Relaxed structures from a DFT study of perovskite SrTiO3; (111) film clamped to the lattice of CaRuO3

They can include metastable forms, forms that only their symmetry keeps from distorting, and reference structures, such as a clean host or a free molecule. Many lattices were held, and may come from another functional. Learned potentials proposed many of the starting structures, and made any amorphous part.

A crystal, started in the perovskite structure (SrTiO3), relaxed in PBEsol while clamped as a (111) film:
{"group": "P-1", "cell": {"a": 5.386, "b": 5.386, "c": 5.507, "alpha": 61.02, "beta": 60.79, "gamma": 60.0}, "sites": [["O", "2i", 0.2265, 0.7695, 0.2732], ["O", "2i", 0.2525, 0.7096, 0.7898], ["O", "2i", 0.2702, 0.2295, 0.7322], ["Sr", "2i", 0.2483, 0.2516, 0.2516], ["Ti", "1a", 0, 0, 0], ["Ti", "1h", 0.5, 0.5, 0.5]]}

A crystal, started in the perovskite structure (SrTiO3), relaxed in r2SCAN+rVV10 while clamped as a (111) film:
{"group": "P-1", "cell": {"a": 5.397, "b": 5.397, "c": 5.515, "alpha": 60.93, "beta": 60.75, "gamma": 60.0}, "sites": [["O", "2i", 0.2305, 0.7658, 0.2693], ["O", "2i", 0.2516, 0.7162, 0.7833], ["O", "2i", 0.2672, 0.2326, 0.7352], ["Sr", "2i", 0.2486, 0.2517, 0.2508], ["Ti", "1a", 0, 0, 0], ["Ti", "1h", 0.5, 0.5, 0.5]]}

A crystal, started in the perovskite structure (SrTiO3), relaxed in LDA while clamped as a (111) film:
{"group": "P-1", "cell": {"a": 5.335, "b": 5.335, "c": 5.455, "alpha": 61.13, "beta": 60.91, "gamma": 60.0}, "sites": [["O", "2i", 0.2211, 0.7709, 0.2784], ["O", "2i", 0.2564, 0.7069, 0.7923], ["O", "2i", 0.2715, 0.2282, 0.7348], ["Sr", "2i", 0.248, 0.2518, 0.2516], ["Ti", "1a", 0, 0, 0], ["Ti", "1h", 0.5, 0.5, 0.5]]}
